Relaxed structures from a DFT study of interstitial Mg at the Frank partial of interstitial type in Si (Fd-3m)

They can include metastable forms and reference structures, such as a clean host or a free molecule. Learned potentials proposed many of the starting structures, and made any amorphous part.

The defect in the dipole's cell (MgSi624), relaxed in r2SCAN:
625
Lattice="20.0514 -20.3168 -0.0005 20.2121 20.3168 -0.0013 0 0 15.3992" pbc="T T T"
Si 25.367 -12.395 0.016
Si 25.383 -10.052 0.045
Si 18.664 -9.75 0.025
Si 14.129 -9.143 0.022
Si 20.912 -9.005 0.036
Si 29.982 6.647 0.028
Si 18.807 9.018 0.031
Si 25.588 9.195 0.012
Si 21.055 9.769 0.015
Si 14.329 10.051 0.047
Si 14.339 12.396 0.01
Si 27.667 -9.522 0.081
Si 27.664 -7.137 0.084
Si 14.141 -6.755 0.052
Si 20.936 -6.654 0.066
Si 29.927 -6.555 0.088
Si 23.216 -5.967 0.075
Si 16.378 -5.89 0.066
Si 29.939 -4.15 0.118
Si 23.262 -3.59 0.103
Si 16.39 -3.512 0.109
Si 25.553 -2.88 0.118
Si 11.802 -2.805 0.122
Si 18.669 -2.736 0.106
Si 21.003 0.373 0.133
Si 21.061 2.746 0.101
Si 27.927 2.87 0.144
Si 23.347 3.524 0.088
Si 16.464 3.601 0.123
Si 29.957 4.283 0.056
Si 23.347 5.909 0.056
Si 16.507 5.976 0.086
Si 9.785 6.554 0.12
Si 18.786 6.667 0.066
Si 25.574 6.804 0.051
Si 12.051 7.133 0.104
Si 12.047 9.513 0.08
Si 25.561 -0.455 0.211
Si 18.723 -0.365 0.158
Si 14.176 2.889 0.154
Si 9.764 4.159 0.171
Si 14.178 0.471 0.267
Si 11.915 -0.294 0.423
Si 27.823 0.344 0.414
Si 8.291 -1.334 1.481
Si 6.003 -1.134 1.61
Si 5.945 1.126 1.667
Si 33.707 1.163 1.683
Si 31.424 1.372 1.713
Si 22.072 18.35 1.742
Si 19.728 -19.147 1.775
Si 35.88 -1.948 1.79
Si 33.789 -1.099 1.759
Si 3.834 1.954 1.757
Si 37.792 1.982 1.773
Si 22.127 16.008 1.844
Si 19.922 19.158 1.762
Si 24.123 -16.065 1.879
Si 17.583 -15.991 1.873
Si 19.774 -15.202 1.878
Si 26.45 -13.257 1.939
Si 13.098 -13.186 1.902
Si 19.768 -12.87 1.912
Si 15.28 -12.217 1.913
Si 22.001 -12.144 1.924
Si 15.284 -9.861 1.941
Si 10.815 -9.545 1.918
Si 10.859 -7.172 1.904
Si 6.382 -4.756 1.853
Si 33.334 -4.736 1.897
Si 35.628 -4.247 1.876
Si 8.502 -3.626 1.85
Si 31.207 3.686 1.914
Si 6.367 4.735 1.9
Si 33.33 4.805 1.888
Si 28.833 7.273 1.949
Si 22.203 9.03 1.944
Si 28.887 9.64 1.928
Si 24.427 9.897 1.933
Si 17.71 12.154 1.913
Si 24.432 12.254 1.896
Si 19.943 12.883 1.899
Si 26.613 13.237 1.882
Si 13.26 13.254 1.936
Si 19.933 15.215 1.86
Si 28.748 -10.448 2.008
Si 22.021 -9.809 1.957
Si 24.296 -9.184 1.972
Si 17.513 -9.011 1.952
Si 31.008 -7.501 1.998
Si 24.317 -6.821 1.997
Si 17.527 -6.651 1.985
Si 26.597 -6.204 2.012
Si 12.983 -6.017 1.98
Si 19.789 -5.88 1.993
Si 26.632 -3.794 2.037
Si 12.971 -3.584 2.037
Si 19.82 -3.518 2.026
Si 22.108 -2.789 2.029
Si 15.233 -2.732 2.041
Si 24.481 2.75 2.031
Si 17.611 2.796 2.048
Si 19.902 3.527 2.025
Si 26.735 3.635 2.045
Si 19.929 5.891 1.994
Si 26.727 6.073 1.984
Si 13.121 6.194 2.028
Si 22.191 6.666 1.979
Si 15.4 6.82 2.008
Si 8.703 7.489 2.028
Si 15.42 9.184 1.972
Si 17.694 9.817 1.953
Si 10.964 10.435 2.003
Si 28.909 -3.147 2.084
Si 22.122 -0.412 2.067
Si 17.579 0.421 2.094
Si 24.382 0.351 2.095
Si 10.799 3.152 2.129
Si 13.081 3.791 2.069
Si 15.311 -0.339 2.161
Si 28.827 -0.698 2.389
Si 10.875 0.717 2.423
Si 8.823 -0.065 3.341
Si 30.821 0.057 3.504
Si 5.018 -1.921 3.557
Si 32.53 -1.582 3.638
Si 7.148 1.595 3.585
Si 34.653 1.952 3.636
Si 20.741 -18.346 3.707
Si 2.859 -1.159 3.664
Si 36.867 -1.14 3.711
Si 2.828 1.153 3.681
Si 36.804 1.173 3.703
Si 18.945 18.353 3.71
Si 20.841 -16.004 3.796
Si 23.057 -15.268 3.808
Si 16.483 -15.219 3.798
Si 23.086 -12.954 3.845
Si 16.444 -12.898 3.832
Si 18.656 -12.095 3.839
Si 11.963 -10.216 3.838
Si 9.708 -6.523 3.818
Si 5.178 -4.209 3.769
Si 9.726 -4.136 3.798
Si 32.255 -3.877 3.819
Si 7.45 3.878 3.821
Si 29.976 4.185 3.848
Si 34.528 4.245 3.801
Si 29.997 6.577 3.841
Si 32.132 7.738 3.826
Si 27.737 10.281 3.847
Si 21.054 12.11 3.83
Si 27.782 12.639 3.816
Si 23.265 12.922 3.818
Si 16.623 12.954 3.838
Si 23.224 15.244 3.777
Si 16.646 15.269 3.803
Si 18.861 16.01 3.784
Si 25.365 -12.4 3.865
Si 25.379 -10.058 3.894
Si 18.658 -9.756 3.873
Si 27.664 -9.534 3.929
Si 14.125 -9.153 3.867
Si 20.905 -9.012 3.884
Si 27.659 -7.154 3.931
Si 14.139 -6.763 3.899
Si 20.926 -6.662 3.914
Si 29.925 -6.579 3.934
Si 23.204 -5.979 3.924
Si 16.374 -5.895 3.914
Si 23.337 5.913 3.912
Si 16.508 5.975 3.936
Si 18.788 6.666 3.918
Si 25.566 6.803 3.901
Si 12.053 7.123 3.946
Si 18.807 9.018 3.882
Si 25.584 9.195 3.864
Si 12.052 9.498 3.916
Si 21.056 9.767 3.868
Si 14.332 10.046 3.894
Si 14.347 12.389 3.858
Si 29.941 -4.181 3.967
Si 23.24 -3.604 3.953
Si 16.386 -3.516 3.958
Si 25.522 -2.897 3.966
Si 11.801 -2.805 3.972
Si 18.664 -2.739 3.956
Si 25.469 -0.472 4.045
Si 18.709 -0.367 4.011
Si 20.981 0.375 3.991
Si 21.046 2.748 3.958
Si 27.898 2.825 3.962
Si 14.177 2.891 4.005
Si 23.323 3.531 3.951
Si 16.467 3.6 3.974
Si 9.764 4.157 4.019
Si 9.786 6.551 3.968
Si 14.177 0.472 4.114
Si 27.698 0.297 4.162
Si 11.915 -0.293 4.271
Si 8.292 -1.333 5.329
Si 6.003 -1.133 5.458
Si 5.946 1.127 5.516
Si 33.615 1.16 5.52
Si 31.312 1.334 5.486
Si 19.735 -19.148 5.636
Si 35.84 -1.943 5.619
Si 33.734 -1.105 5.558
Si 3.834 1.952 5.604
Si 37.799 1.98 5.639
Si 22.079 18.35 5.61
Si 19.931 19.158 5.64
Si 24.123 -16.067 5.73
Si 17.571 -15.994 5.716
Si 19.764 -15.205 5.723
Si 13.095 -13.19 5.744
Si 10.859 -7.181 5.749
Si 6.381 -4.754 5.705
Si 33.333 -4.746 5.743
Si 35.624 -4.247 5.722
Si 8.502 -3.625 5.7
Si 31.216 3.654 5.736
Si 33.32 4.803 5.726
Si 24.433 12.249 5.75
Si 26.611 13.24 5.734
Si 19.936 15.214 5.714
Si 22.128 16.009 5.697
Si 26.447 -13.263 5.788
Si 19.761 -12.875 5.759
Si 15.276 -12.219 5.758
Si 21.994 -12.152 5.772
Si 15.282 -9.864 5.788
Si 22.012 -9.819 5.805
Si 10.815 -9.558 5.76
Si 24.287 -9.199 5.82
Si 17.509 -9.015 5.8
Si 31.021 -7.558 5.819
Si 24.303 -6.839 5.844
Si 17.522 -6.655 5.835
Si 12.982 -6.023 5.827
Si 19.783 -5.886 5.843
Si 6.367 4.731 5.75
Si 19.929 5.891 5.849
Si 26.73 6.056 5.823
Si 22.193 6.664 5.839
Si 28.849 7.229 5.77
Si 22.204 9.028 5.8
Si 15.419 9.182 5.823
Si 28.892 9.608 5.761
Si 17.693 9.815 5.805
Si 24.43 9.89 5.789
Si 10.969 10.397 5.839
Si 17.71 12.151 5.769
Si 19.943 12.882 5.752
Si 13.261 13.244 5.779
Si 28.746 -10.46 5.856
Si 26.582 -6.233 5.855
Si 26.611 -3.831 5.875
Si 12.969 -3.588 5.886
Si 19.81 -3.523 5.877
Si 28.885 -3.206 5.915
Si 22.095 -2.797 5.88
Si 15.23 -2.735 5.891
Si 22.097 -0.419 5.924
Si 17.565 0.421 5.945
Si 24.475 2.742 5.881
Si 17.609 2.797 5.904
Si 19.902 3.528 5.887
Si 26.732 3.619 5.871
Si 13.08 3.793 5.92
Si 13.119 6.198 5.881
Si 15.399 6.819 5.858
Si 8.7 7.481 5.877
Si 28.803 -0.74 6.046
Si 15.302 -0.34 6.011
Si 24.351 0.342 5.95
Si 10.799 3.152 5.979
Si 10.877 0.717 6.274
Si 8.824 -0.065 7.19
Si 30.758 -0.035 7.313
Si 5.032 -1.92 7.41
Si 7.149 1.596 7.434
Si 32.528 -1.597 7.46
Si 2.877 -1.157 7.52
Si 2.839 1.155 7.534
Si 36.765 1.172 7.546
Si 34.603 1.941 7.466
Si 20.753 -18.345 7.559
Si 20.835 -16.004 7.644
Si 16.478 -15.223 7.643
Si 5.178 -4.208 7.621
Si 9.728 -4.139 7.646
Si 36.802 -1.143 7.563
Si 34.524 4.239 7.638
Si 23.224 15.245 7.628
Si 18.856 16.012 7.634
Si 18.896 18.357 7.565
Si 23.051 -15.271 7.657
Si 23.081 -12.96 7.694
Si 16.44 -12.901 7.677
Si 25.36 -12.41 7.714
Si 18.652 -12.1 7.687
Si 11.964 -10.212 7.684
Si 25.37 -10.072 7.742
Si 18.654 -9.76 7.721
Si 14.126 -9.153 7.715
Si 20.901 -9.019 7.733
Si 14.138 -6.763 7.748
Si 29.938 -6.676 7.743
Si 9.71 -6.527 7.663
Si 29.94 -4.323 7.748
Si 32.24 -3.894 7.656
Si 7.45 3.878 7.672
Si 30.006 4.184 7.683
Si 30.01 6.577 7.68
Si 32.139 7.743 7.67
Si 18.806 9.018 7.735
Si 25.594 9.178 7.717
Si 21.053 9.769 7.72
Si 14.33 10.045 7.745
Si 27.747 10.263 7.686
Si 21.054 12.111 7.681
Si 14.341 12.387 7.708
Si 27.787 12.627 7.659
Si 23.264 12.923 7.669
Si 16.617 12.957 7.69
Si 16.642 15.273 7.651
Si 27.655 -9.551 7.777
Si 27.653 -7.178 7.774
Si 20.92 -6.669 7.764
Si 23.198 -5.992 7.773
Si 16.373 -5.896 7.764
Si 23.23 -3.616 7.8
Si 16.383 -3.518 7.808
Si 25.516 -2.926 7.805
Si 11.802 -2.806 7.821
Si 18.659 -2.742 7.808
Si 20.956 0.372 7.841
Si 21.057 2.744 7.817
Si 27.933 2.824 7.779
Si 23.351 3.518 7.818
Si 16.463 3.601 7.827
Si 23.349 5.902 7.768
Si 16.506 5.976 7.789
Si 9.785 6.552 7.82
Si 18.785 6.667 7.771
Si 25.585 6.777 7.757
Si 12.051 7.129 7.803
Si 12.048 9.507 7.778
Si 25.445 -0.502 7.888
Si 18.692 -0.369 7.86
Si 27.698 0.262 7.852
Si 14.175 2.891 7.856
Si 9.764 4.158 7.871
Si 14.179 0.472 7.968
Si 11.917 -0.293 8.123
Si 29.323 -1.161 9.054
Si 8.299 -1.334 9.18
Si 31.329 1.375 9.248
Si 6.011 -1.133 9.311
Si 33.655 -1.105 9.431
Si 5.951 1.127 9.368
Si 33.617 1.159 9.379
Si 19.731 -19.146 9.476
Si 8.504 -3.627 9.549
Si 35.78 -1.936 9.49
Si 3.84 1.954 9.457
Si 37.794 1.981 9.469
Si 22.126 16.009 9.546
Si 22.075 18.351 9.45
Si 19.926 19.159 9.475
Si 24.122 -16.064 9.58
Si 17.564 -15.993 9.564
Si 19.759 -15.206 9.573
Si 26.447 -13.259 9.64
Si 13.101 -13.176 9.591
Si 19.757 -12.877 9.609
Si 15.283 -12.214 9.606
Si 21.991 -12.157 9.622
Si 15.284 -9.859 9.637
Si 10.819 -9.553 9.608
Si 10.859 -7.178 9.598
Si 6.385 -4.759 9.552
Si 33.329 -4.751 9.578
Si 35.617 -4.245 9.57
Si 31.235 3.685 9.599
Si 6.367 4.734 9.601
Si 33.337 4.818 9.569
Si 28.869 7.23 9.617
Si 22.205 9.029 9.647
Si 28.896 9.61 9.609
Si 24.431 9.891 9.632
Si 17.707 12.154 9.618
Si 24.435 12.249 9.595
Si 19.94 12.884 9.601
Si 13.254 13.242 9.63
Si 26.616 13.233 9.579
Si 19.932 15.216 9.563
Si 28.745 -10.454 9.71
Si 22.007 -9.825 9.656
Si 24.281 -9.212 9.67
Si 17.511 -9.014 9.65
Si 31.006 -7.526 9.701
Si 24.294 -6.856 9.693
Si 17.523 -6.654 9.685
Si 26.572 -6.257 9.702
Si 12.983 -6.02 9.677
Si 19.783 -5.888 9.694
Si 26.586 -3.867 9.72
Si 12.97 -3.586 9.736
Si 19.811 -3.526 9.727
Si 28.888 -3.4 9.661
Si 22.095 -2.805 9.732
Si 15.233 -2.733 9.743
Si 19.9 3.526 9.734
Si 26.814 3.568 9.742
Si 19.93 5.89 9.698
Si 26.758 6.036 9.689
Si 13.117 6.199 9.733
Si 22.193 6.665 9.684
Si 15.397 6.822 9.71
Si 8.7 7.486 9.729
Si 15.417 9.185 9.675
Si 17.691 9.818 9.656
Si 10.963 10.419 9.708
Si 22.078 -0.427 9.759
Si 24.33 0.295 9.817
Si 17.576 0.421 9.806
Si 24.514 2.702 9.751
Si 17.608 2.796 9.753
Si 10.799 3.153 9.83
Si 13.079 3.794 9.772
Si 15.308 -0.339 9.867
Si 10.878 0.719 10.125
Mg 27.661 0.309 10.632
Si 30.533 -0.178 10.788
Si 8.826 -0.065 11.042
Si 5.028 -1.922 11.256
Si 32.396 -1.592 11.328
Si 7.152 1.596 11.286
Si 34.644 1.971 11.281
Si 20.748 -18.343 11.403
Si 2.871 -1.157 11.363
Si 36.821 -1.137 11.392
Si 2.834 1.155 11.38
Si 36.792 1.178 11.389
Si 18.909 18.357 11.403
Si 20.836 -16.002 11.493
Si 23.053 -15.266 11.507
Si 16.479 -15.216 11.497
Si 23.084 -12.954 11.545
Si 16.442 -12.893 11.531
Si 18.654 -12.097 11.539
Si 11.977 -10.181 11.537
Si 9.711 -6.528 11.514
Si 5.179 -4.21 11.467
Si 9.728 -4.14 11.497
Si 32.245 -3.902 11.499
Si 7.45 3.879 11.523
Si 34.519 4.261 11.496
Si 30.051 6.671 11.548
Si 32.177 7.788 11.527
Si 27.749 10.264 11.534
Si 21.054 12.111 11.529
Si 27.789 12.627 11.508
Si 23.265 12.923 11.515
Si 16.614 12.961 11.54
Si 23.225 15.244 11.475
Si 16.635 15.277 11.501
Si 18.852 16.013 11.483
Si 25.363 -12.401 11.566
Si 25.377 -10.06 11.595
Si 18.654 -9.758 11.573
Si 27.662 -9.534 11.632
Si 14.139 -9.136 11.568
Si 20.9 -9.021 11.585
Si 27.655 -7.154 11.634
Si 14.145 -6.751 11.599
Si 20.919 -6.674 11.615
Si 29.922 -6.588 11.64
Si 23.194 -6.002 11.622
Si 16.38 -5.889 11.615
Si 29.934 -4.194 11.647
Si 23.234 -3.636 11.649
Si 25.506 -2.939 11.65
Si 23.346 3.522 11.648
Si 30.138 4.324 11.579
Si 23.349 5.905 11.609
Si 16.506 5.977 11.637
Si 18.785 6.667 11.618
Si 25.583 6.786 11.598
Si 18.806 9.019 11.583
Si 25.594 9.183 11.558
Si 12.046 9.511 11.633
Si 21.054 9.77 11.567
Si 14.328 10.051 11.598
Si 14.338 12.395 11.562
Si 16.39 -3.511 11.66
Si 11.802 -2.806 11.672
Si 18.669 -2.737 11.66
Si 25.51 -0.553 11.692
Si 18.72 -0.366 11.722
Si 20.999 0.371 11.707
Si 21.06 2.744 11.657
Si 14.175 2.891 11.706
Si 28.132 3.024 11.747
Si 16.463 3.601 11.675
Si 9.764 4.16 11.721
Si 9.785 6.555 11.67
Si 12.05 7.132 11.655
Si 14.177 0.472 11.819
Si 11.915 -0.293 11.974
Si 29.45 1.001 12.48
Si 8.296 -1.334 13.029
Si 6.008 -1.134 13.157
Si 33.645 -1.094 13.23
Si 5.947 1.127 13.216
Si 33.649 1.166 13.16
Si 19.737 -19.145 13.327
Si 35.774 -1.926 13.295
Si 3.836 1.954 13.305
Si 37.803 1.984 13.322
Si 22.077 18.35 13.297
Si 19.929 19.16 13.32
Si 24.123 -16.064 13.429
Si 17.57 -15.989 13.415
Si 19.765 -15.2 13.423
Si 6.385 -4.759 13.401
Si 33.321 -4.732 13.445
Si 35.612 -4.235 13.419
Si 8.503 -3.627 13.399
Si 24.436 12.25 13.442
Si 19.941 12.884 13.449
Si 26.616 13.233 13.427
Si 19.932 15.216 13.41
Si 22.126 16.009 13.394
Si 26.449 -13.257 13.49
Si 13.131 -13.112 13.462
Si 19.765 -12.868 13.46
Si 15.308 -12.18 13.466
Si 22 -12.143 13.473
Si 15.298 -9.833 13.493
Si 22.023 -9.807 13.507
Si 10.819 -9.55 13.464
Si 24.3 -9.18 13.522
Si 17.524 -8.997 13.504
Si 10.86 -7.175 13.452
Si 24.324 -6.815 13.546
Si 17.534 -6.64 13.537
Si 12.984 -6.019 13.528
Si 19.795 -5.875 13.545
Si 31.443 1.64 13.512
Si 6.367 4.735 13.451
Si 33.412 4.903 13.462
Si 19.93 5.89 13.544
Si 26.741 6.071 13.533
Si 22.194 6.666 13.528
Si 28.857 7.252 13.479
Si 22.206 9.029 13.493
Si 15.417 9.186 13.524
Si 28.893 9.625 13.467
Si 17.691 9.817 13.504
Si 24.432 9.891 13.479
Si 17.707 12.154 13.466
Si 13.251 13.256 13.485
Si 28.747 -10.449 13.561
Si 31.004 -7.509 13.555
Si 26.608 -6.19 13.56
Si 26.646 -3.772 13.576
Si 12.971 -3.586 13.587
Si 19.829 -3.512 13.578
Si 28.937 -3.12 13.608
Si 22.12 -2.789 13.579
Si 15.233 -2.733 13.592
Si 22.179 -0.41 13.621
Si 24.472 0.335 13.625
Si 24.518 2.737 13.564
Si 17.61 2.796 13.6
Si 19.902 3.527 13.578
Si 26.772 3.635 13.603
Si 13.079 3.794 13.621
Si 31.284 3.914 13.579
Si 13.118 6.199 13.583
Si 15.397 6.822 13.559
Si 8.701 7.489 13.58
Si 10.963 10.43 13.559
Si 15.308 -0.34 13.714
Si 17.574 0.421 13.65
Si 10.798 3.153 13.68
Si 10.875 0.718 13.975
Si 29.034 -0.678 14.098
Si 8.822 -0.066 14.891
Si 5.029 -1.923 15.105
Si 7.147 1.596 15.135
Si 34.624 1.949 15.133
Si 32.614 -1.579 15.237
Si 2.873 -1.158 15.211
Si 36.803 -1.139 15.226
Si 30.985 0.095 15.192
Si 2.836 1.155 15.231
Si 36.783 1.177 15.233
Si 18.897 18.358 15.239
Si 20.749 -18.342 15.255
Si 20.838 -16 15.342
Si 5.179 -4.211 15.316
Si 9.727 -4.138 15.347
Si 23.224 15.244 15.323
Si 16.638 15.278 15.346
Si 18.854 16.014 15.33
Si 23.055 -15.264 15.356
Si 16.501 -15.217 15.357
Si 23.088 -12.951 15.394
Si 16.451 -12.893 15.386
Si 18.662 -12.091 15.392
Si 11.964 -10.197 15.395
Si 9.71 -6.524 15.366
Si 32.255 -3.864 15.375
Si 7.45 3.878 15.372
Si 34.552 4.244 15.368
Si 32.139 7.763 15.388
Si 27.744 10.274 15.391
Si 21.055 12.111 15.377
Si 27.785 12.634 15.361
Si 23.266 12.922 15.363
Si 16.616 12.961 15.385
